Relaxed surfaces of As5Co4Ti2GeW2CaNa (Pm)

Miller indices refer to the conventional cell with roughly a = 6.8 Å, b = 3.9 Å, c = 10.4 Å, beta = 90.0°. A slab's termination, or an adsorbate's site, needn't be the most stable one. Unless it was free, the lattice is the bulk crystal's, which may come from another functional.

A (001) slab (10 As, 2 Ca, 8 Co, 2 Ge, 2 Na, 4 Ti and 4 W atoms, net moment 1.7 μB), relaxed in r2SCAN with the first 16 atoms held:
32
Lattice="3.9114 0 0 0 6.766 0 0 0 33.9035" pbc="T T F"
Ti 0 2.281 12.392
Ti 1.956 5.618 12.363
Co 1.956 1.132 13.095
Co 0 4.511 13.086
As 1.956 3.396 13.944
As 0 6.762 13.867
Na 1.956 1.141 16
Ca 0 4.491 16.02
As 0 2.246 17.925
As 1.956 5.645 17.884
W 1.956 3.397 19.344
W 0 6.746 19.309
Co 1.956 5.668 20.221
Co 0 2.221 20.251
As 1.956 1.129 21.117
Ge 0 4.506 21.09
As 1.956 5.632 7.528
As 0 2.271 7.555
W 1.956 3.402 8.901
W 0 6.755 8.865
Co 1.956 5.67 9.839
Co 0 2.231 9.867
As 1.956 1.132 10.734
Ge 0 4.516 10.704
Ti 1.956 5.626 22.742
Ti 0 2.266 22.752
Co 1.956 1.131 23.447
Co 0 4.505 23.464
As 0 0.009 24.303
As 1.956 3.375 24.317
Ca 0 4.526 26.224
Na 1.956 1.114 26.32

A (001) slab (20 As, 4 Ca, 16 Co, 4 Ge, 4 Na, 8 Ti and 8 W atoms, net moment 1.6 μB), relaxed in r2SCAN with the first 38 atoms held:
64
Lattice="3.9114 0 0 0 13.5319 0 0 0 35.7867" pbc="T T F"
Co 0 2.227 11.761
Co 0 8.992 11.761
As 1.956 1.135 12.626
Ge 0 4.511 12.6
As 1.956 7.901 12.626
Ge 0 11.277 12.6
Ti 1.956 5.618 14.246
Ti 1.956 12.384 14.246
Ti 0 2.281 14.275
Ti 0 9.047 14.275
Co 1.956 1.132 14.978
Co 0 4.511 14.97
Co 1.956 7.898 14.978
Co 0 11.277 14.97
As 0 6.762 15.75
As 0 13.528 15.75
As 1.956 3.396 15.828
As 1.956 10.162 15.828
Na 1.956 1.141 17.884
Ca 0 4.491 17.903
Na 1.956 7.907 17.884
Ca 0 11.257 17.903
As 0 2.246 19.808
As 1.956 5.645 19.767
As 0 9.011 19.808
As 1.956 12.411 19.767
W 1.956 3.397 21.227
W 0 6.746 21.193
W 1.956 10.163 21.227
W 0 13.512 21.193
Co 0 2.221 22.134
Co 1.956 5.668 22.104
Co 0 8.987 22.134
Co 1.956 12.434 22.104
As 1.956 1.129 23
Ge 0 4.506 22.973
As 1.956 7.895 23
Ge 0 11.272 22.973
Na 1.956 8.04 7.671
Ca 0 4.441 7.83
As 0 2.17 9.423
As 1.956 5.696 9.391
As 0 9.106 9.434
As 1.956 12.4 9.425
W 1.956 3.403 10.849
W 0 6.75 10.838
W 1.956 10.188 10.823
W 0 13.508 10.781
Co 1.956 5.677 11.743
Co 1.956 12.438 11.735
Ti 0 2.239 24.632
Ti 1.956 5.627 24.612
Ti 0 9.061 24.637
Ti 1.956 12.387 24.616
Co 1.956 1.138 25.338
Co 0 11.27 25.323
Co 0 4.523 25.394
Co 1.956 7.876 25.361
As 0 6.772 26.025
As 1.956 3.39 26.077
As 1.956 10.147 26.201
As 0 13.516 26.197
Ca 0 11.193 28.079
Na 1.956 1.208 28.152
